Relaxed structures: Fm-3m Au(111) on Pnma MgB4(100)

9 cells of Au(111) on 2 of MgB4(100), with [1-10] along [011]; the film is strained by +0.4% and −2.1% in the plane and +1.2% along its normal. The learned potential PET-MAD placed the film on the substrate, for up to three pairs of terminations. DFT then relaxed up to 6 Å on each side of the interface, with the rest of the substrate held and the rest of the film rigid, and the same atoms of each slab alone.

The strained slab of Fm-3m Au(111) alone (Au45), relaxed in r2SCAN+rVV10:
45
Lattice="4.3772 7.3931 0 -4.3772 7.3931 0 0 0 23.04" pbc="T T F"
Au 1.112 2.132 6.732
Au -0.347 4.597 6.732
Au 2.571 4.597 6.732
Au -1.806 7.061 6.732
Au 1.112 7.061 6.732
Au 4.03 7.061 6.732
Au -0.347 9.526 6.732
Au 2.571 9.525 6.732
Au 1.112 11.99 6.732
Au -0.347 2.931 9.147
Au -1.806 5.396 9.147
Au 1.112 5.396 9.147
Au -3.265 7.86 9.147
Au -0.347 7.86 9.147
Au 2.571 7.86 9.147
Au -1.806 10.324 9.147
Au 1.112 10.324 9.147
Au -0.347 12.789 9.147
Au -0.347 1.318 11.52
Au -1.806 3.782 11.52
Au 1.112 3.782 11.52
Au -3.265 6.247 11.52
Au -0.347 6.247 11.52
Au 2.571 6.247 11.52
Au -1.806 8.711 11.52
Au 1.112 8.711 11.52
Au -0.347 11.175 11.52
Au 1.113 2.132 13.924
Au -0.346 4.596 13.924
Au 2.573 4.596 13.924
Au -1.805 7.061 13.924
Au 1.113 7.061 13.924
Au 4.032 7.061 13.924
Au -0.346 9.525 13.924
Au 2.573 9.525 13.924
Au 1.114 11.989 13.924
Au -0.344 2.953 16.389
Au -1.803 5.418 16.389
Au 1.115 5.418 16.389
Au -3.262 7.882 16.389
Au -0.344 7.882 16.389
Au 2.574 7.882 16.389
Au -1.803 10.346 16.389
Au 1.115 10.346 16.389
Au -0.344 12.811 16.389
